Relaxed structures: P-3m1 SrMg2As2(0001) on Fd-3m Ge(111)

3 cells of SrMg2As2(0001) on 4 of Ge(111), with [01-10] along [10-1]; the film is strained by +5.0% and +5.0% in the plane and −2.8% along its normal. The learned potential PET-MAD placed the film on the substrate, for up to three pairs of terminations. DFT then relaxed up to 6 Å on each side of the interface, with the rest of the substrate held and the rest of the film rigid, and the same atoms of each slab alone.

The interface (18 As, 56 Ge, 4 H, 18 Mg and 9 Sr atoms), relaxed in r2SCAN+rVV10:
105
Lattice="8.0016 0 0 -4.0008 6.9296 0 0 0 57.6" pbc="T T F"
H 2.011 1.156 6.873
H 6.012 1.156 6.873
H 0.01 4.621 6.873
H 4.011 4.621 6.873
Ge 2.009 1.157 8.415
Ge 6.01 1.157 8.415
Ge 0.009 4.622 8.415
Ge 4.01 4.622 8.415
Ge 0.008 2.312 9.194
Ge 4.009 2.312 9.194
Ge -1.992 5.776 9.194
Ge 2.008 5.776 9.194
Ge 0.007 2.311 11.639
Ge 4.008 2.311 11.639
Ge -1.993 5.775 11.639
Ge 2.008 5.775 11.639
Ge 0.007 0.001 12.461
Ge 4.008 0.001 12.461
Ge -1.993 3.465 12.461
Ge 2.007 3.465 12.461
Ge 0 0 14.91
Ge 4.001 0 14.91
Ge -2 3.465 14.91
Ge 2 3.465 14.91
Ge 2 1.155 15.727
Ge 6.001 1.155 15.727
Ge 0 4.62 15.727
Ge 4.001 4.62 15.727
Ge 2 1.155 18.177
Ge 6.001 1.155 18.177
Ge 0 4.62 18.177
Ge 4.001 4.62 18.177
Ge 0 2.31 18.994
Ge 4.001 2.31 18.994
Ge -2 5.775 18.994
Ge 2 5.775 18.994
Ge 0 2.31 21.444
Ge 4.001 2.31 21.444
Ge -2 5.775 21.444
Ge 2 5.775 21.444
Ge 0 0 22.26
Ge 4.001 0 22.26
Ge -2 3.465 22.26
Ge 2 3.465 22.26
Ge 0.015 0.01 24.716
Ge 6 3.445 24.721
Ge 1.986 3.481 24.716
Ge -0.005 6.928 24.742
Ge 1.996 1.184 25.539
Ge 3.992 4.629 25.489
Ge 6.008 1.141 25.55
Ge -0.024 4.617 25.559
Ge 4.034 4.603 27.944
Ge 2.041 1.141 28.006
Ge 5.993 1.128 28.027
Ge -0.014 4.625 28.041
Ge 4.005 2.333 28.823
Ge 2.039 5.742 28.782
Ge -2.024 5.768 28.84
Ge 0.011 2.291 28.893
Mg 5.117 2.325 31.243
Mg 1.428 4.78 31.241
Mg -2.592 6.741 31.251
As -0.013 2.309 31.445
As -0.004 6.921 32.133
As 3.974 4.62 32.205
Sr 2.667 2.297 33.851
Sr -1.353 4.629 33.854
Sr 2.641 6.918 33.857
As 1.31 0.01 35.716
As 5.337 2.302 35.717
As 1.306 4.597 35.717
Mg -0.015 2.305 36.496
Mg 3.986 4.615 36.496
Mg -0.015 6.925 36.496
Mg 5.318 2.305 38.386
Mg 1.317 4.614 38.386
Mg -2.683 6.924 38.386
As -0.015 2.305 39.165
As 3.986 4.615 39.165
As -0.015 6.925 39.165
Sr 2.652 2.305 41.035
Sr -1.349 4.614 41.035
Sr 2.652 6.924 41.035
As 5.319 2.306 42.902
As 1.319 4.616 42.902
As -2.682 6.926 42.902
Mg -0.015 2.305 43.679
Mg 3.986 4.615 43.679
Mg -0.015 6.925 43.679
Mg 5.318 2.305 45.569
Mg 1.317 4.614 45.569
Mg -2.683 6.924 45.569
As -0.015 2.305 46.348
As 3.986 4.615 46.348
As -0.015 6.925 46.348
Sr 2.652 2.308 48.19
Sr -1.349 4.618 48.19
Sr 2.652 6.928 48.19
As 5.312 2.304 50.141
As 1.312 4.614 50.141
As -2.689 6.924 50.141
Mg -0.022 2.305 50.641
Mg 3.979 4.615 50.641
Mg -0.022 6.925 50.641

The strained slab of P-3m1 SrMg2As2(0001) alone (18 As, 18 Mg and 9 Sr atoms), relaxed in r2SCAN+rVV10:
45
Lattice="8.0016 0 0 -4.0008 6.9296 0 0 0 33.6" pbc="T T F"
Mg 5.327 2.306 7.193
Mg 1.326 4.617 7.193
Mg -2.674 6.927 7.192
As -0.008 2.304 7.701
As 3.994 4.613 7.7
As -0.008 6.923 7.7
Sr 2.66 2.302 9.643
Sr -1.342 4.612 9.643
Sr 2.66 6.921 9.643
As 5.326 2.303 11.483
As 1.325 4.613 11.483
As -2.676 6.923 11.483
Mg -0.008 2.304 12.264
Mg 3.993 4.614 12.264
Mg -0.007 6.924 12.264
Mg 5.325 2.303 14.153
Mg 1.325 4.613 14.153
Mg -2.676 6.923 14.153
As -0.008 2.303 14.932
As 3.993 4.613 14.932
As -0.008 6.923 14.932
Sr 2.659 2.303 16.802
Sr -1.341 4.613 16.802
Sr 2.659 6.923 16.802
As 5.327 2.305 18.669
As 1.326 4.614 18.669
As -2.675 6.924 18.669
Mg -0.008 2.304 19.446
Mg 3.993 4.614 19.446
Mg -0.007 6.924 19.446
Mg 5.325 2.303 21.336
Mg 1.325 4.613 21.336
Mg -2.676 6.923 21.336
As -0.008 2.303 22.115
As 3.993 4.613 22.115
As -0.008 6.923 22.115
Sr 2.66 2.307 23.957
Sr -1.341 4.617 23.957
Sr 2.66 6.926 23.957
As 5.32 2.303 25.908
As 1.319 4.613 25.908
As -2.682 6.922 25.908
Mg -0.015 2.303 26.408
Mg 3.986 4.613 26.408
Mg -0.015 6.923 26.408
